Relaxed structures: Fm-3m NdN(100) on Fm-3m GeTe(100)

5 cells of NdN(100) on 4 of GeTe(100), with [031] along [011]; the film is strained by +3.4% and +3.4% in the plane and −1.6% along its normal. The learned potential PET-MAD placed the film on the substrate, for up to three pairs of terminations. DFT then relaxed up to 6 Å on each side of the interface, with the rest of the substrate held and the rest of the film rigid, and the same atoms of each slab alone.

The interface (32 Ge, 45 N, 45 Nd and 32 Te atoms), relaxed in r2SCAN+rVV10:
154
Lattice="8.4071 0 0 0 8.4071 0 0 0 57.6" pbc="T T F"
Te 0.001 4.084 6.642
Te 4.204 4.084 6.642
Te 0.001 8.287 6.642
Te 4.204 8.287 6.642
Ge 2.103 2.269 6.814
Ge 6.306 2.269 6.814
Ge 2.103 6.472 6.814
Ge 6.306 6.472 6.814
Ge 4.2 0.091 9.477
Ge 8.403 0.091 9.477
Ge 4.2 4.295 9.477
Ge 8.403 4.295 9.477
Te 2.103 2.001 9.596
Te 6.306 2.001 9.596
Te 2.103 6.205 9.596
Te 6.306 6.205 9.596
Te 0 0 12.619
Te 4.204 0 12.619
Ge 2.102 2.102 12.619
Ge 6.305 2.102 12.619
Te 0 4.204 12.619
Te 4.204 4.204 12.619
Ge 2.102 6.305 12.619
Ge 6.305 6.305 12.619
Ge 0 0 15.591
Ge 4.204 0 15.591
Te 2.102 2.102 15.591
Te 6.305 2.102 15.591
Ge 0 4.204 15.591
Ge 4.204 4.204 15.591
Te 2.102 6.305 15.591
Te 6.305 6.305 15.591
Te 0 0 18.564
Te 4.204 0 18.564
Ge 2.102 2.102 18.564
Ge 6.305 2.102 18.564
Te 0 4.204 18.564
Te 4.204 4.204 18.564
Ge 2.102 6.305 18.564
Ge 6.305 6.305 18.564
Ge 0 0 21.536
Ge 4.204 0 21.536
Te 2.102 2.102 21.536
Te 6.305 2.102 21.536
Ge 0 4.204 21.536
Ge 4.204 4.204 21.536
Te 2.102 6.305 21.536
Te 6.305 6.305 21.536
Te 4.206 8.388 24.444
Ge 2.157 2.186 24.54
Te 8.402 4.161 24.544
Te 0.013 0.002 24.587
Ge 6.239 2.18 24.612
Te 4.209 4.202 24.602
Ge 2.148 6.464 24.559
Ge 6.298 6.493 24.631
Ge 0.085 0.217 27.343
Ge 8.402 4.311 27.271
Te 2.113 2.127 27.43
Ge 4.195 4.46 27.353
Te 2.079 6.292 27.447
Te 6.319 6.312 27.444
Te 6.327 2.08 27.469
Ge 4.207 0.287 28.524
N 4.22 0.5 30.374
Nd 5.159 3.057 30.51
Nd 0.127 4.613 30.547
Nd 3.473 6.15 30.531
Nd 6.929 8.007 30.495
Nd 1.619 1.274 30.561
N 7.729 2.128 30.704
N 2.569 3.929 30.704
N 5.822 5.363 30.701
N 0.753 7.279 30.697
Nd 4.274 0.43 33.007
N 1.816 1.278 33.009
Nd 7.576 2.121 33.049
N 5.118 2.894 32.987
Nd 2.598 3.739 33.049
N 0.074 4.654 32.988
Nd 5.988 5.532 33.034
N 3.435 6.374 32.992
Nd 0.965 7.134 33.036
N 6.738 8.013 32.969
N 4.275 0.436 35.57
Nd 1.753 1.277 35.57
N 7.638 2.117 35.57
Nd 5.115 2.958 35.57
N 2.593 3.799 35.57
Nd 0.071 4.64 35.57
N 5.956 5.48 35.57
Nd 3.434 6.321 35.57
N 0.912 7.162 35.57
Nd 6.797 8.002 35.57
Nd 4.275 0.436 38.1
N 1.753 1.277 38.1
Nd 7.638 2.117 38.1
N 5.115 2.958 38.1
Nd 2.593 3.799 38.1
N 0.071 4.64 38.1
Nd 5.956 5.48 38.1
N 3.434 6.321 38.1
Nd 0.912 7.162 38.1
N 6.797 8.002 38.1
N 4.275 0.436 40.631
Nd 1.753 1.277 40.631
N 7.638 2.117 40.631
Nd 5.115 2.958 40.631
N 2.593 3.799 40.631
Nd 0.071 4.64 40.631
N 5.956 5.48 40.631
Nd 3.434 6.321 40.631
N 0.912 7.162 40.631
Nd 6.797 8.002 40.631
Nd 4.275 0.436 43.161
N 1.753 1.277 43.161
Nd 7.638 2.117 43.161
N 5.115 2.958 43.161
Nd 2.593 3.799 43.161
N 0.071 4.64 43.161
Nd 5.956 5.48 43.161
N 3.434 6.321 43.161
Nd 0.912 7.162 43.161
N 6.797 8.002 43.161
N 4.275 0.436 45.691
Nd 1.753 1.277 45.691
N 7.638 2.117 45.691
Nd 5.115 2.958 45.691
N 2.593 3.799 45.691
Nd 0.071 4.64 45.691
N 5.956 5.48 45.691
Nd 3.434 6.321 45.691
N 0.912 7.162 45.691
Nd 6.797 8.002 45.691
Nd 4.278 0.435 48.301
Nd 7.641 2.117 48.301
Nd 2.597 3.798 48.301
Nd 5.96 5.479 48.301
Nd 0.915 7.161 48.301
N 1.75 1.277 48.391
N 5.113 2.959 48.391
N 0.069 4.64 48.391
N 3.431 6.322 48.391
N 6.794 8.003 48.391
N 4.279 0.428 50.722
N 7.642 2.109 50.722
N 2.598 3.791 50.722
N 5.96 5.472 50.722
N 0.916 7.154 50.722
Nd 1.754 1.275 50.816
Nd 5.117 2.956 50.816
Nd 0.073 4.638 50.816
Nd 3.436 6.319 50.816
Nd 6.798 8.001 50.816

The strained slab of Fm-3m NdN(100) alone (45 N and 45 Nd atoms), relaxed in r2SCAN+rVV10:
90
Lattice="8.4071 0 0 0 8.4071 0 0 0 33.6" pbc="T T F"
Nd 1.734 1.367 6.744
Nd 5.098 3.049 6.744
Nd 0.053 4.73 6.744
Nd 3.417 6.412 6.744
Nd 6.78 8.093 6.744
N 4.328 0.295 6.821
N 7.691 1.979 6.821
N 2.647 3.659 6.821
N 6.009 5.341 6.821
N 0.964 7.024 6.821
Nd 4.269 0.485 9.194
N 1.751 1.302 9.151
Nd 7.632 2.166 9.195
N 5.114 2.983 9.151
Nd 2.587 3.847 9.194
N 0.07 4.664 9.151
Nd 5.95 5.529 9.195
N 3.433 6.346 9.151
Nd 0.906 7.21 9.195
N 6.796 8.027 9.151
N 4.277 0.461 11.741
Nd 1.755 1.302 11.741
N 7.639 2.143 11.741
Nd 5.117 2.983 11.741
N 2.595 3.824 11.741
Nd 0.073 4.665 11.741
N 5.958 5.505 11.741
Nd 3.436 6.346 11.741
N 0.914 7.187 11.741
Nd 6.799 8.028 11.741
Nd 4.277 0.461 14.272
N 1.755 1.302 14.272
Nd 7.639 2.143 14.272
N 5.117 2.983 14.272
Nd 2.595 3.824 14.272
N 0.073 4.665 14.272
Nd 5.958 5.505 14.272
N 3.436 6.346 14.272
Nd 0.914 7.187 14.272
N 6.799 8.028 14.272
N 4.277 0.461 16.802
Nd 1.755 1.302 16.802
N 7.639 2.143 16.802
Nd 5.117 2.983 16.802
N 2.595 3.824 16.802
Nd 0.073 4.665 16.802
N 5.958 5.505 16.802
Nd 3.436 6.346 16.802
N 0.914 7.187 16.802
Nd 6.799 8.028 16.802
Nd 4.277 0.461 19.332
N 1.755 1.302 19.332
Nd 7.639 2.143 19.332
N 5.117 2.983 19.332
Nd 2.595 3.824 19.332
N 0.073 4.665 19.332
Nd 5.958 5.505 19.332
N 3.436 6.346 19.332
Nd 0.914 7.187 19.332
N 6.799 8.028 19.332
N 4.277 0.461 21.863
Nd 1.755 1.302 21.863
N 7.639 2.143 21.863
Nd 5.117 2.983 21.863
N 2.595 3.824 21.863
Nd 0.073 4.665 21.863
N 5.958 5.505 21.863
Nd 3.436 6.346 21.863
N 0.914 7.187 21.863
Nd 6.799 8.028 21.863
Nd 4.28 0.46 24.473
Nd 7.643 2.142 24.473
Nd 2.599 3.823 24.473
Nd 5.962 5.505 24.473
Nd 0.917 7.186 24.473
N 1.752 1.303 24.562
N 5.115 2.984 24.562
N 0.07 4.666 24.562
N 3.433 6.347 24.562
N 6.796 8.028 24.562
N 4.281 0.453 26.893
N 7.644 2.135 26.893
N 2.6 3.816 26.893
N 5.962 5.497 26.893
N 0.918 7.179 26.893
Nd 1.756 1.3 26.987
Nd 5.119 2.981 26.987
Nd 0.075 4.663 26.987
Nd 3.438 6.344 26.987
Nd 6.8 8.026 26.987
